Relaxed structures from a DFT study of these cases:
- Re (P63/mmc)
- pseudomorphic Re on bare TiC(100)

They can include metastable forms and reference structures, such as a clean host or a free molecule. Learned potentials proposed many of the starting structures, and made any amorphous part.

Whole layers (C4ReTi4, net moment 0.7 μB), relaxed in r2SCAN+rVV10 with the first 4 atoms held:
9
Lattice="2.5421 -1.6947 0 1.6947 2.5421 0 0 0 28.5" pbc="T T F"
Ti 0 0 2
C 2.118 0.424 2
C 0 0 4.16
Ti 2.118 0.424 4.16
Ti 0 0 6.301
C 2.118 0.424 6.312
Ti 2.118 0.424 8.397
C 0 0 8.485
Re 0 0 10.393

Whole layers (C4ReTi4, net moment 2 μB), relaxed in r2SCAN+rVV10 with the first 4 atoms held:
9
Lattice="2.5421 -1.6947 0 1.6947 2.5421 0 0 0 28.5" pbc="T T F"
Ti 0 0 2
C 2.118 0.424 2
C 0 0 4.16
Ti 2.118 0.424 4.16
Ti 0 0 6.297
C 2.118 0.424 6.301
Ti 2.118 0.424 8.429
C 0 0 8.587
Re 2.118 0.424 10.919

Whole layers (C4ReTi4), relaxed in r2SCAN+rVV10 with the first 4 atoms held:
9
Lattice="2.5421 -1.6947 0 1.6947 2.5421 0 0 0 28.5" pbc="T T F"
Ti 0 0 2
C 2.118 0.424 2
C 0 0 4.16
Ti 2.118 0.424 4.16
Ti 0 0 6.26
C 2.118 0.424 6.318
Ti 2.118 0.424 8.428
C 0 0 8.945
Re 1.271 -0.847 10.382

Whole layers (C4ReTi4), relaxed in PBEsol with the first 4 atoms held:
9
Lattice="2.5421 -1.6947 0 1.6947 2.5421 0 0 0 28.5" pbc="T T F"
Ti 0 0 2
C 2.118 0.424 2
C 0 0 4.16
Ti 2.118 0.424 4.16
Ti 0 0 6.28
C 2.118 0.424 6.291
C 0 0 8.442
Ti 2.118 0.424 8.366
Re 0 0 10.34

Whole layers (C4ReTi4), relaxed in rev-vdW-DF2 with the first 4 atoms held:
9
Lattice="2.5421 -1.6947 0 1.6947 2.5421 0 0 0 28.5" pbc="T T F"
Ti 0 0 2
C 2.118 0.424 2
C 0 0 4.16
Ti 2.118 0.424 4.16
Ti 0 0 6.3
C 2.118 0.424 6.309
Ti 2.118 0.424 8.4
C 0 0 8.48
Re 0 0 10.396

Whole layers (C4ReTi4), relaxed in RPBE with the first 4 atoms held:
9
Lattice="2.5421 -1.6947 0 1.6947 2.5421 0 0 0 28.5" pbc="T T F"
Ti 0 0 2
C 2.118 0.424 2
C 0 0 4.16
Ti 2.118 0.424 4.16
Ti 0 0 6.33
C 2.118 0.424 6.341
C 0 0 8.549
Ti 2.118 0.424 8.452
Re 0 0 10.476

Whole layers (C4Re2Ti4), relaxed in r2SCAN+rVV10 with the first 4 atoms held:
10
Lattice="2.5421 -1.6947 0 1.6947 2.5421 0 0 0 28.5" pbc="T T F"
Ti 0 0 2
C 2.118 0.424 2
C 0 0 4.16
Ti 2.118 0.424 4.16
Ti 0 0 6.309
C 2.118 0.424 6.311
C 0 0 8.449
Ti 2.118 0.424 8.415
Re 0 0 10.528
Re 2.119 0.423 11.837

Whole layers (C4Re2Ti4), relaxed in r2SCAN+rVV10 with the first 4 atoms held:
10
Lattice="2.5421 -1.6947 0 1.6947 2.5421 0 0 0 28.5" pbc="T T F"
Ti 0 0 2
C 2.118 0.424 2
C 0 0 4.16
Ti 2.118 0.424 4.16
Ti 0 0 6.286
C 2.118 0.424 6.328
Ti 2.118 0.424 8.404
C 0 0 8.521
Re 2.118 0.424 11.38
Re 0 0 12.626

Whole layers (C4Re2Ti4), relaxed in PBEsol with the first 4 atoms held:
10
Lattice="2.5421 -1.6947 0 1.6947 2.5421 0 0 0 28.5" pbc="T T F"
Ti 0 0 2
C 2.118 0.424 2
C 0 0 4.16
Ti 2.118 0.424 4.16
Ti 0 0 6.288
C 2.118 0.424 6.289
C 0 0 8.412
Ti 2.118 0.424 8.377
Re 0 0 10.477
Re 2.118 0.424 11.79

Whole layers (C4Re2Ti4), relaxed in rev-vdW-DF2 with the first 4 atoms held:
10
Lattice="2.5421 -1.6947 0 1.6947 2.5421 0 0 0 28.5" pbc="T T F"
Ti 0 0 2
C 2.118 0.424 2
C 0 0 4.16
Ti 2.118 0.424 4.16
Ti 0 0 6.309
C 2.118 0.424 6.308
Ti 2.118 0.424 8.413
C 0 0 8.45
Re 0 0 10.537
Re 2.118 0.424 11.874

Whole layers (C4Re2Ti4), relaxed in RPBE with the first 4 atoms held:
10
Lattice="2.5421 -1.6947 0 1.6947 2.5421 0 0 0 28.5" pbc="T T F"
Ti 0 0 2
C 2.118 0.424 2
C 0 0 4.16
Ti 2.118 0.424 4.16
Ti 0 0 6.34
C 2.118 0.424 6.34
C 0 0 8.516
Ti 2.118 0.424 8.469
Re 0 0 10.625
Re 2.118 0.424 11.983

Whole layers (C4Re3Ti4), relaxed in r2SCAN+rVV10 with the first 4 atoms held:
11
Lattice="2.5421 -1.6947 0 1.6947 2.5421 0 0 0 28.5" pbc="T T F"
Ti 0 0 2
C 2.118 0.424 2
C 0 0 4.16
Ti 2.118 0.424 4.16
Ti 0 0 6.312
C 2.118 0.424 6.311
Ti 2.118 0.424 8.424
C 0 0 8.455
Re 0 0 10.443
Re 2.118 0.424 12.119
Re 0 0 13.497

Whole layers (C4Re3Ti4), relaxed in r2SCAN+rVV10 with the first 4 atoms held:
11
Lattice="2.5421 -1.6947 0 1.6947 2.5421 0 0 0 28.5" pbc="T T F"
Ti 0 0 2
C 2.118 0.424 2
C 0 0 4.16
Ti 2.118 0.424 4.16
Ti 0 0 6.264
C 2.118 0.424 6.316
Ti 2.119 0.424 8.393
C 0 0 8.878
Re 1.271 -0.847 10.511
Re 0.848 1.271 12.222
Re 1.272 -0.847 13.577

Whole layers (C4Re3Ti4), relaxed in PBEsol with the first 4 atoms held:
11
Lattice="2.5421 -1.6947 0 1.6947 2.5421 0 0 0 28.5" pbc="T T F"
Ti 0 0 2
C 2.118 0.424 2
C 0 0 4.16
Ti 2.118 0.424 4.16
Ti 0 0 6.29
C 2.118 0.424 6.29
C 0 0 8.421
Ti 2.118 0.424 8.385
Re 0 0 10.397
Re 2.118 0.424 12.084
Re 0 0 13.46

Whole layers (C4Re3Ti4), relaxed in rev-vdW-DF2 with the first 4 atoms held:
11
Lattice="2.5421 -1.6947 0 1.6947 2.5421 0 0 0 28.5" pbc="T T F"
Ti 0 0 2
C 2.118 0.424 2
C 0 0 4.16
Ti 2.118 0.424 4.16
Ti 0 0 6.309
C 2.118 0.424 6.308
Ti 2.118 0.424 8.418
C 0 0 8.459
Re 0 0 10.448
Re 2.118 0.424 12.169
Re 0 0 13.569

Whole layers (C4Re3Ti4), relaxed in RPBE with the first 4 atoms held:
11
Lattice="2.5421 -1.6947 0 1.6947 2.5421 0 0 0 28.5" pbc="T T F"
Ti 0 0 2
C 2.118 0.424 2
C 0 0 4.16
Ti 2.118 0.424 4.16
Ti 0 0 6.34
C 2.118 0.424 6.339
C 0 0 8.528
Ti 2.118 0.424 8.47
Re 0 0 10.529
Re 2.118 0.424 12.287
Re 0 0 13.708
